Relaxed surfaces of W5Si3N (P63/mcm)

Miller indices refer to the conventional cell with roughly a = 7.3 Å, c = 5.2 Å. A slab's termination, or an adsorbate's site, needn't be the most stable one. Unless it was free, the lattice is the bulk crystal's, which may come from another functional.

A (11-22) slab (10 N, 30 Si and 50 W atoms), relaxed in r2SCAN:
90
Lattice="8.9385 0 0 0 12.5942 0 0 0 24.5112" pbc="T T F"
Si 0.193 0 7.387
Si 8.375 3.783 7.659
Si 8.375 8.811 7.659
Si 3.295 3.815 7.761
Si 3.295 8.779 7.761
Si 2.555 0 7.904
W 4.553 1.561 7.997
W 1.375 2.199 7.984
W 5.855 4.03 8.031
W 5.855 8.564 8.031
W 1.375 10.395 7.984
W 4.553 11.033 7.997
N 5.921 0 8.145
N 1.529 6.297 8.078
W 3.6 6.297 8.285
W 8.488 6.297 8.386
W 7.457 1.485 8.69
W 7.457 11.109 8.69
Si 6.007 6.297 9.174
W 1.572 4.77 9.617
W 1.572 7.825 9.617
W 2.956 2.033 10.005
W 2.956 10.561 10.005
Si 5.531 2.583 10.055
W 7.392 4.269 10.099
W 7.392 8.325 10.099
Si 5.531 10.011 10.055
W 0.762 0 10.173
W 5.393 0 10.246
N 7.531 0 10.168
N 2.964 6.297 10.18
Si 0.421 2.571 10.266
Si 0.421 10.023 10.266
W 4.447 4.842 10.713
W 4.447 7.752 10.713
Si 8.783 6.297 10.895
Si 3.125 0 11.544
W 7.53 1.502 11.685
W 7.53 11.092 11.685
Si 2.522 3.73 12.029
Si 2.522 8.864 12.029
W 2.286 6.297 12.166
N 0 0 12.256
W 4.469 2.101 12.256
W 0 4.158 12.256
N 4.469 6.297 12.256
W 6.653 6.297 12.345
W 0 8.436 12.256
W 4.469 10.494 12.256
Si 6.416 3.73 12.483
Si 6.416 8.864 12.483
W 1.409 1.502 12.826
W 1.409 11.092 12.826
Si 5.813 0 12.968
Si 0.155 6.297 13.616
W 4.492 4.842 13.798
W 4.492 7.752 13.798
Si 8.517 2.571 14.245
Si 8.517 10.023 14.245
N 1.407 0 14.343
W 3.546 0 14.265
W 8.177 0 14.338
N 5.975 6.297 14.331
W 1.547 4.269 14.413
W 1.547 8.325 14.413
W 5.983 2.033 14.506
Si 3.407 2.583 14.457
Si 3.407 10.011 14.457
W 5.983 10.561 14.506
W 7.367 4.77 14.894
W 7.367 7.825 14.894
Si 2.931 6.297 15.337
W 1.482 1.485 15.821
W 1.482 11.109 15.821
W 0.45 6.297 16.126
W 5.338 6.297 16.227
N 3.018 0 16.366
N 7.41 6.297 16.433
W 4.385 1.561 16.514
W 7.563 2.199 16.528
W 3.084 4.03 16.481
W 3.084 8.564 16.481
W 7.563 10.395 16.528
W 4.385 11.033 16.514
Si 6.384 0 16.607
Si 5.644 3.815 16.75
Si 5.644 8.779 16.75
Si 0.564 3.783 16.853
Si 0.564 8.811 16.853
Si 8.746 0 17.124

A (0001) slab (8 N, 24 Si and 40 W atoms), relaxed in r2SCAN:
72
Lattice="7.2713 0 0 0 12.5942 0 0 0 25.137" pbc="T T F"
W 7.218 4.304 7.599
W 3.65 10.49 7.608
N 0.023 0.035 7.714
Si 6.275 6.471 8.108
Si 5.706 2.544 8.324
Si 2.214 3.722 8.278
Si 2.033 8.846 8.275
Si 3.002 0.082 8.357
Si 5.852 10.003 8.399
W 5.604 0.026 8.881
W 0.858 1.525 8.851
W 1.498 6.326 8.87
W 0.845 11.172 8.874
W 4.551 4.769 9.05
W 4.449 7.841 9.068
W 3.604 2.142 9.737
W 7.236 8.321 9.696
N 3.297 6.289 9.753
W 7.235 4.184 9.982
W 3.622 10.505 9.99
N 7.243 0.015 10.165
Si 1.476 2.566 11.228
W 2.705 4.861 11.21
Si 1.463 10.023 11.225
Si 4.288 0.026 11.251
Si 5.101 3.728 11.271
Si 0.659 6.286 11.284
W 2.753 7.785 11.29
Si 5.108 8.863 11.27
W 1.713 0.013 11.368
W 6.416 1.499 11.393
W 5.476 6.254 11.441
W 6.405 11.081 11.369
W 3.614 2.136 12.435
W 0.007 8.387 12.422
N 3.603 6.272 12.463
N 0.033 0.025 12.674
W 0.022 4.161 12.702
W 3.629 10.505 12.715
W 5.431 0.043 13.696
W 4.491 4.798 13.744
W 1.923 6.284 13.769
W 4.502 7.81 13.768
W 0.883 11.107 13.847
Si 2.977 0.011 13.853
W 0.93 1.436 13.927
Si 5.806 2.569 13.866
Si 2.159 3.731 13.909
Si 6.619 6.271 13.886
Si 2.172 8.869 13.913
Si 5.799 10.028 13.867
N 3.664 6.282 14.972
W 0.013 8.386 15.147
W 3.672 2.113 15.156
N 0.339 0.008 15.384
W 0.031 4.156 15.4
W 3.671 10.571 15.442
W 6.356 1.528 16.087
W 6.458 11.05 16.069
W 2.778 4.772 16.286
W 5.302 6.272 16.256
W 2.791 7.719 16.263
W 2.137 12.565 16.267
Si 5.055 8.888 16.738
Si 5.201 3.753 16.813
Si 0.633 6.215 16.78
Si 1.422 2.575 16.859
Si 1.603 10.045 16.863
Si 4.632 12.42 17.029
N 3.613 6.262 17.423
W 3.689 1.993 17.538
W 7.257 8.401 17.529

A (10-11) slab (12 N, 36 Si and 60 W atoms), relaxed in r2SCAN:
108
Lattice="8.9385 0 0 3.0234 13.2853 0 0 0 26.8893" pbc="T T F"
N 7.468 11.463 7.633
Si 5.348 8.813 7.897
W 9.467 11.249 7.939
W 5.486 11.419 7.943
Si 8.68 2.449 8.001
Si 9.188 8.775 7.987
Si 3.004 11.85 8.041
W 6.084 2.39 8.197
W 2.824 9.32 8.189
Si 3.484 2.355 8.434
Si 6.131 5.017 8.572
W 7.22 7.327 8.641
W 7.548 13.278 8.732
W 1.421 0.577 8.766
W 10.479 6.792 8.862
W 7.686 0.449 9.375
N 2.943 5.386 9.438
Si 8.536 5.387 9.5
W 4.443 6.963 9.531
W 7.494 10.204 9.486
W 1.628 3.794 9.56
N 9.216 12.383 9.58
W 7.387 3.277 10.109
W 4.389 10.052 10.052
Si 5.844 12.19 10.25
W 4.426 4.105 10.417
W 10.374 10.84 10.372
Si 5.439 1.709 10.5
Si 2.501 8.408 10.5
W 8.859 7.835 10.635
Si 6.304 8.422 10.714
W 2.902 1.333 10.809
Si 0.471 1.849 10.834
N 10.886 12.585 11.337
N 4.545 5.95 11.412
W 2.376 5.964 11.435
W 6.706 6.002 11.446
W 8.155 12.577 11.376
W 3.877 12.705 11.791
Si 2.491 3.495 12.043
Si 8.481 10.11 11.987
W 8.92 4.047 12.088
W 5.981 10.589 12.15
W 7.389 1.102 12.256
W 4.476 7.873 12.329
Si 3.457 10.274 12.447
Si 6.431 3.6 12.461
W 10.377 8.661 12.721
W 4.45 2.01 12.804
Si 9.158 6.457 12.853
Si 6.231 13.085 12.931
W 10.415 11.704 13.232
W 4.549 5.02 13.316
N 6.111 6.643 13.346
N 8.809 -0.001 13.543
W 1.432 1.623 13.574
W 7.528 8.224 13.657
Si 5.761 0.186 14.036
Si 2.773 6.843 13.958
W 1.53 4.632 14.085
W 7.566 11.267 14.168
Si 8.488 3.042 14.429
Si 5.547 9.654 14.442
W 7.53 5.541 14.634
W 4.528 12.055 14.56
W 3.023 9.339 14.74
W 5.999 2.595 14.801
Si 3.49 3.148 14.846
Si 9.462 9.817 14.902
W 5.127 7.223 15.098
W 8.214 0.641 15.444
N 1.436 0.693 15.477
W 3.605 0.679 15.454
W 9.788 7.351 15.513
N 7.057 7.343 15.552
Si 5.51 4.793 16.056
W 3.079 5.309 16.081
Si 2.701 11.506 16.175
W 9.084 12.093 16.254
Si 9.481 4.933 16.39
Si 6.503 11.52 16.389
W 1.555 2.537 16.472
W 7.569 9.088 16.518
Si 3.161 7.738 16.64
W 7.532 3.365 16.78
W 4.615 9.876 16.837
W 4.353 2.848 17.329
N 8.726 7.545 17.309
Si 6.383 1.256 17.389
W 10.449 9.724 17.403
W 4.562 12.965 17.358
N 3.038 1.256 17.451
W 7.233 6.194 17.514
W 7.463 13.136 18.027
W 4.56 6.066 18.123
W 10.395 6.65 18.157
W 10.723 12.6 18.249
Si 8.789 1.626 18.317
Si 2.497 4.288 18.455
W 8.836 4.253 18.693
W 6.18 10.608 18.7
Si 6 8.078 18.849
Si 6.239 4.193 18.889
W 3.518 8.509 18.947
Si 8.755 11.153 18.902
W 8.476 8.679 18.95
Si 3.656 11.115 18.992
N 10.475 8.465 19.256

A (10-12) slab (10 N, 30 Si and 50 W atoms), relaxed in r2SCAN:
90
Lattice="7.2713 0 0 0 13.625 0 0 0 26.7531" pbc="T T F"
Si 2.796 13.288 7.457
Si 5.755 10.668 7.804
W 3.79 1.965 7.874
W 0.038 8.843 7.893
W 5.397 13.172 7.975
Si 5.228 4.058 8.186
Si 1.476 2.813 8.318
Si 2.26 9.638 8.379
W 0.848 11.851 8.362
W 2.817 5.023 8.487
N 7.254 0.071 8.662
N 3.617 6.881 8.669
W 6.466 2.034 9.238
W 0.158 4.816 9.206
W 3.725 11.599 9.174
W 4.507 8.78 9.253
Si 6.575 7.194 9.498
W 1.942 7.41 9.845
Si 4.274 0.536 9.904
W 1.703 0.579 9.878
W 3.617 2.976 10.144
W 0.036 9.773 10.111
W 4.494 6.033 10.43
W 6.433 12.823 10.5
Si 1.497 11.761 10.783
Si 2.148 5.001 10.873
N 0.013 1.094 10.999
N 3.655 7.918 10.957
Si 5.818 3.885 11.107
Si 5.126 10.657 11.159
W 0.865 2.902 11.668
W 7.231 5.866 11.678
W 2.781 9.697 11.668
W 3.629 12.616 11.699
Si 0.671 8.308 12.135
Si 2.961 1.503 12.177
W 5.531 1.517 12.153
W 5.346 8.325 12.159
W 3.645 3.932 12.607
W -0.001 10.751 12.615
W 0.898 0.158 12.771
W 2.748 6.933 12.758
Si 5.097 5.946 13.148
Si 5.807 12.754 13.182
N 0 1.983 13.377
N 3.636 8.796 13.377
Si 1.464 4.837 13.571
Si 2.174 11.646 13.605
W 6.373 3.809 13.982
W 4.523 10.659 13.995
W 3.627 0.035 14.146
W 0.001 6.841 14.138
W 1.74 2.449 14.6
Si 4.31 2.464 14.576
W 1.925 9.267 14.594
Si 6.6 9.284 14.619
W 6.407 1.065 15.085
W 3.642 4.976 15.054
W 4.491 7.895 15.086
W 0.04 11.726 15.075
Si 1.453 0.082 15.646
Si 2.146 6.935 15.594
N 7.258 2.873 15.755
N 3.617 9.674 15.796
Si 5.124 12.591 15.88
Si 5.774 5.831 15.97
W 0.838 4.769 16.254
W 2.777 11.559 16.323
W 3.654 0.991 16.61
W 7.235 7.819 16.642
Si 2.998 3.431 16.849
W 5.568 3.388 16.875
W 5.33 10.182 16.908
Si 0.697 10.398 17.255
W 0.805 1.933 17.516
W 2.764 8.812 17.5
W 7.114 12.776 17.547
W 3.546 5.993 17.579
N 0.017 3.896 18.092
N 3.654 10.711 18.084
W 4.455 12.569 18.266
Si 5.795 1.154 18.435
W 6.423 5.741 18.391
Si 5.012 7.954 18.375
Si 2.043 13.534 18.568
W 1.875 4.42 18.778
W 3.481 2.002 18.879
Si 1.517 6.924 18.95
W 7.233 8.749 18.861
Si 4.475 4.304 19.296
